Relaxed crystal structures

Na2BaHg2O4 (P4/nbm), relaxed in r2SCAN:
{"group": "P4/nbm", "origin": 2, "cell": {"a": 6.904, "c": 7.307}, "sites": [["Na", "4e", 0, 0, 0], ["Ba", "2b", 0.25, 0.25, 0.5], ["Hg", "4h", 0.75, 0.25, 0.287], ["O", "8m", 0.0472, 0.9528, 0.2886]]}
